Relaxed structures: Cmcm Nb2B3(010) on I4/mmm Ba2SnO4(001)

8 cells of Nb2B3(010) on 5 of Ba2SnO4(001), with [10-1] along [2-10]; the film is strained by +4.9% and −0.8% in the plane and −0.8% along its normal. The learned potential PET-MAD placed the film on the substrate, for up to three pairs of terminations. DFT then relaxed up to 6 Å on each side of the interface, with the rest of the substrate held and the rest of the film rigid, and the same atoms of each slab alone.

The strained slab of Cmcm Nb2B3(010) alone (96 B and 64 Nb atoms), relaxed in r2SCAN+rVV10:
160
Lattice="4.1438 8.2876 0 -8.2876 4.1438 0 0 0 30.72" pbc="T T F"
Nb -0.047 1.305 6.653
Nb -4.191 3.377 6.653
Nb -1.083 4.413 6.653
Nb 2.025 5.449 6.653
Nb -5.227 6.485 6.653
Nb -2.118 7.52 6.653
Nb 0.989 8.557 6.653
Nb -3.155 10.629 6.653
B -2.119 2.341 7.323
B 0.989 3.377 7.323
B -6.263 4.413 7.323
B -3.155 5.449 7.323
B -0.047 6.485 7.323
B 3.061 7.521 7.323
B -4.191 8.557 7.323
B -1.083 9.593 7.323
B -2.637 3.895 8.254
B 0.471 4.931 8.254
B -6.78 5.967 8.254
B -3.673 7.003 8.254
B -0.565 8.039 8.254
B 2.543 9.075 8.254
B -4.709 10.111 8.254
B -1.601 11.147 8.254
Nb -0.565 2.859 9.189
Nb -4.709 4.931 9.189
Nb -1.601 5.967 9.189
Nb 1.507 7.003 9.189
Nb -5.745 8.039 9.189
Nb -2.637 9.075 9.189
Nb 0.471 10.111 9.189
Nb -3.673 12.183 9.189
B -2.637 3.895 10.072
B 0.471 4.931 10.072
B -6.78 5.967 10.072
B -3.673 7.003 10.072
B -0.565 8.039 10.072
B 2.543 9.075 10.072
B -4.709 10.111 10.072
B -1.601 11.147 10.072
B -2.119 2.341 10.966
B 0.989 3.377 10.966
B -6.263 4.413 10.966
B -3.155 5.449 10.966
B -0.047 6.485 10.966
B 3.061 7.521 10.966
B -4.191 8.557 10.966
B -1.083 9.593 10.966
Nb -0.046 1.305 11.862
Nb -4.19 3.377 11.862
Nb -1.082 4.413 11.862
Nb 2.026 5.449 11.862
Nb -5.226 6.485 11.862
Nb -2.118 7.521 11.862
Nb 0.99 8.557 11.862
Nb -3.154 10.629 11.862
B -2.12 2.341 12.757
B 0.988 3.377 12.757
B -6.263 4.413 12.757
B -3.156 5.449 12.757
B -0.048 6.485 12.757
B 3.06 7.521 12.757
B -4.192 8.557 12.757
B -1.084 9.593 12.757
B -2.638 3.894 13.73
B 0.469 4.93 13.73
B -6.782 5.966 13.73
B -3.674 7.002 13.73
B -0.567 8.038 13.73
B 2.541 9.074 13.73
B -4.71 10.11 13.73
B -1.603 11.146 13.73
Nb -0.567 2.858 14.441
Nb -4.711 4.93 14.441
Nb -1.603 5.966 14.441
Nb 1.505 7.002 14.441
Nb -5.747 8.038 14.441
Nb -2.639 9.074 14.441
Nb 0.469 10.11 14.441
Nb -3.675 12.182 14.441
Nb -2.639 3.895 16.279
Nb 0.469 4.931 16.279
Nb -6.783 5.966 16.279
Nb -3.675 7.002 16.279
Nb -0.567 8.038 16.279
Nb 2.541 9.074 16.279
Nb -4.711 10.11 16.279
Nb -1.603 11.146 16.279
B -0.567 2.857 16.99
B -4.71 4.929 16.99
B -1.603 5.965 16.99
B 1.505 7.001 16.99
B -5.746 8.037 16.99
B -2.639 9.073 16.99
B 0.469 10.109 16.99
B -3.674 12.181 16.99
B -0.047 1.305 17.963
B -4.191 3.377 17.963
B -1.083 4.413 17.963
B 2.025 5.449 17.963
B -5.227 6.485 17.963
B -2.119 7.52 17.963
B 0.989 8.556 17.963
B -3.155 10.628 17.963
Nb -2.118 2.341 18.857
Nb 0.99 3.377 18.857
Nb -6.262 4.413 18.857
Nb -3.154 5.449 18.857
Nb -0.046 6.485 18.857
Nb 3.062 7.521 18.857
Nb -4.19 8.557 18.857
Nb -1.082 9.592 18.857
B -0.048 1.304 19.733
B -4.192 3.376 19.733
B -1.084 4.412 19.733
B 2.024 5.448 19.733
B -5.227 6.484 19.733
B -2.12 7.52 19.733
B 0.988 8.555 19.733
B -3.156 10.627 19.733
B -0.566 2.859 20.619
B -4.709 4.931 20.619
B -1.601 5.967 20.619
B 1.506 7.002 20.619
B -5.745 8.038 20.619
B -2.637 9.074 20.619
B 0.471 10.11 20.619
B -3.673 12.182 20.619
Nb -2.637 3.894 21.504
Nb 0.471 4.929 21.504
Nb -6.78 5.965 21.504
Nb -3.673 7.001 21.504
Nb -0.565 8.037 21.504
Nb 2.543 9.073 21.504
Nb -4.708 10.109 21.504
Nb -1.601 11.145 21.504
B -0.566 2.859 22.395
B -4.71 4.93 22.395
B -1.602 5.966 22.395
B 1.506 7.002 22.395
B -5.746 8.038 22.395
B -2.638 9.074 22.395
B 0.47 10.11 22.395
B -3.674 12.182 22.395
B -0.049 1.301 23.351
B -4.193 3.373 23.351
B -1.085 4.409 23.351
B 2.023 5.445 23.351
B -5.229 6.481 23.351
B -2.121 7.517 23.351
B 0.987 8.553 23.351
B -3.157 10.625 23.351
Nb -2.12 2.338 24.026
Nb 0.988 3.374 24.026
Nb -6.264 4.41 24.026
Nb -3.156 5.446 24.026
Nb -0.048 6.482 24.026
Nb 3.06 7.518 24.026
Nb -4.192 8.554 24.026
Nb -1.084 9.59 24.026
